Relaxed surfaces of SiNi8 (I4/mmm)

Miller indices refer to the conventional cell with roughly a = 7.4 Å, c = 3.5 Å. A slab's termination, or an adsorbate's site, needn't be the most stable one. Unless it was free, the lattice is the bulk crystal's, which may come from another functional.

A (301) slab (48 Ni and 6 Si atoms, net moment 25.6 μB), relaxed in r2SCAN:
54
Lattice="7.3513 0 0 3.6756 6.3944 0 0 0 24.0338" pbc="T T F"
Ni 2.465 1.435 7.004
Ni 4.886 1.435 7.004
Ni 6.116 3.538 7.033
Ni 8.587 3.538 7.033
Ni 4.883 5.675 7.036
Ni 7.351 5.686 7.04
Ni 9.82 5.675 7.036
Ni 7.351 1.395 7.057
Si 3.676 3.537 7.058
Ni 2.438 0.003 9.011
Ni 4.913 0.003 9.011
Ni 3.676 2.132 9.016
Ni 6.14 2.125 9.024
Ni 8.562 2.125 9.024
Ni 2.468 4.276 9.008
Ni 4.884 4.276 9.008
Ni 7.351 4.261 9.015
Si 3.676 6.389 9.018
Ni 1.209 0.733 10.997
Ni 3.676 0.712 11.028
Ni 6.142 0.733 10.997
Ni 2.442 2.853 11.019
Ni 4.909 2.853 11.019
Si 7.351 2.854 11.012
Ni 3.676 4.989 11.007
Ni 6.146 4.976 11.029
Ni 8.557 4.976 11.029
Ni 2.467 1.435 13.037
Ni 4.885 1.435 13.037
Ni 7.351 1.457 13.006
Ni 3.676 3.574 13.026
Ni 6.146 3.587 13.005
Ni 8.557 3.587 13.005
Ni 4.909 5.71 13.015
Si 7.351 5.709 13.022
Ni 9.794 5.71 13.015
Ni 2.465 0.044 15.01
Ni 4.887 0.044 15.01
Ni 7.351 0.037 15.018
Si 3.676 2.175 15.016
Ni 6.114 2.165 15.023
Ni 8.589 2.165 15.023
Ni 2.468 4.287 15.026
Ni 4.884 4.287 15.026
Ni 7.351 4.302 15.018
Ni 1.21 0.734 17.03
Ni 6.141 0.734 17.03
Ni 3.676 0.774 16.976
Ni 2.468 2.888 16.998
Ni 4.883 2.888 16.998
Ni 7.351 2.878 16.994
Si 3.676 5.026 16.975
Ni 6.116 5.025 17.001
Ni 8.587 5.025 17.001

A (110) slab (16 Ni and 2 Si atoms, net moment 8.3 μB), relaxed in r2SCAN with the first 6 atoms held:
18
Lattice="3.4883 0 0 1.7441 5.1981 0 0 0 22.6679" pbc="T T F"
Ni 0 0 10.48
Ni 1.744 1.727 10.461
Ni 3.488 3.471 10.461
Si 1.744 0 12.188
Ni 3.488 1.708 12.188
Ni 1.744 3.49 12.188
Ni 1.744 1.588 6.973
Ni 3.488 3.61 6.973
Si 0 0 7.104
Ni 3.488 1.754 8.689
Ni 1.744 3.444 8.689
Ni 1.744 0 8.756
Ni 1.744 1.723 13.924
Ni 3.488 3.476 13.924
Ni 0 0 13.962
Ni 1.744 0 15.632
Ni 3.488 1.743 15.607
Ni 1.744 3.455 15.607

A (411) slab (56 Ni and 7 Si atoms, net moment 30.1 μB), relaxed in r2SCAN with the first 21 atoms held:
63
Lattice="7.3755 0 0 1.1889 8.0496 0 0 0 24.5937" pbc="T T F"
Ni 2.426 6.008 10.687
Ni 4.88 5.993 10.698
Ni 7.347 5.999 10.704
Ni 1.209 3.934 11.242
Ni 6.118 3.927 11.237
Ni 3.664 3.919 11.253
Ni 2.46 1.89 11.775
Si 4.901 1.877 11.764
Ni 7.342 1.864 11.753
Ni 2.406 7.87 12.286
Ni 4.873 7.876 12.291
Ni 7.327 7.885 12.275
Ni 1.189 5.796 12.841
Ni 3.643 5.805 12.824
Ni 6.11 5.811 12.83
Ni 4.868 3.741 13.34
Si 2.426 3.754 13.352
Ni 7.36 3.767 13.363
Ni 1.209 1.704 13.879
Ni 3.664 1.712 13.862
Ni 6.118 1.697 13.873
Ni 1.161 4.273 7.088
Ni 3.796 4.411 7.129
Si 6.159 4.168 7.163
Ni 7.374 2.225 7.547
Ni 4.922 2.228 7.573
Ni 2.465 2.303 7.561
Ni 1.238 0.204 8.084
Ni 3.68 0.196 8.083
Ni 6.158 0.186 8.106
Ni 6.057 6.14 8.43
Ni 1.225 6.227 8.559
Si 3.651 6.223 8.591
Ni 2.455 4.159 9.125
Ni 4.903 4.124 9.17
Ni 7.367 4.142 9.156
Ni 3.683 2.048 9.668
Ni 6.14 2.03 9.682
Ni 1.224 2.057 9.656
Si 1.189 8.042 10.18
Ni 3.625 8.04 10.177
Ni 6.117 8.03 10.175
Ni 1.168 7.688 14.406
Ni 3.631 7.698 14.409
Ni 6.093 7.685 14.413
Ni 2.395 5.623 14.909
Ni 4.892 5.649 14.923
Si 7.323 5.64 14.911
Ni 1.197 3.555 15.443
Ni 3.642 3.561 15.446
Ni 6.109 3.561 15.441
Ni 4.878 1.486 16.044
Ni 7.347 1.489 16.023
Ni 2.45 1.478 16.087
Ni 2.411 7.511 16.523
Si 4.85 7.522 16.463
Ni 7.303 7.483 16.496
Ni 1.157 5.461 16.98
Ni 3.646 5.489 17.015
Ni 6.096 5.466 17.01
Ni 4.865 3.449 17.478
Ni 7.326 3.437 17.487
Ni 2.42 3.477 17.47

A (211) slab (40 Ni and 5 Si atoms, net moment 21.2 μB), relaxed in r2SCAN:
45
Lattice="5.4829 0 0 -1.6644 7.1853 0 0 0 25.1561" pbc="T T F"
Ni 2.176 1.737 7.106
Ni 1.551 4.154 7.104
Ni 1.032 6.493 7.117
Ni 0.547 0.108 7.808
Ni -0.009 2.518 7.773
Si -0.553 4.882 7.858
Ni 3.32 3.281 8.54
Ni 2.8 5.664 8.535
Ni 3.869 0.861 8.569
Ni 1.642 1.628 9.407
Ni 1.098 4.022 9.409
Ni 0.519 6.418 9.405
Ni 4.915 2.371 10.192
Ni 4.367 4.8 10.183
Si 3.81 7.174 10.192
Ni 3.309 0.764 10.99
Ni 2.744 3.148 10.999
Ni 2.183 5.553 10.975
Ni 1.063 1.516 11.767
Ni 0.531 3.905 11.783
Ni -0.026 6.311 11.774
Si 4.373 2.283 12.578
Ni 3.819 4.662 12.599
Ni 3.263 7.089 12.557
Ni 2.733 0.661 13.373
Ni 2.201 3.05 13.389
Ni 1.625 5.44 13.382
Ni 0.519 1.419 14.157
Ni -0.045 3.802 14.166
Ni -0.584 6.198 14.181
Ni 3.832 2.195 14.964
Si 3.272 4.577 14.965
Ni 2.715 6.951 14.973
Ni 2.166 0.544 15.747
Ni 1.621 2.938 15.749
Ni 1.08 5.334 15.751
Ni -0.057 1.285 16.617
Ni -0.606 3.706 16.587
Ni -1.201 6.087 16.622
Ni 2.717 4.459 17.349
Si 2.152 6.869 17.298
Ni 3.272 2.049 17.383
Ni 0.567 5.259 18.039
Ni 1.712 0.412 18.052
Ni 1.088 2.829 18.05
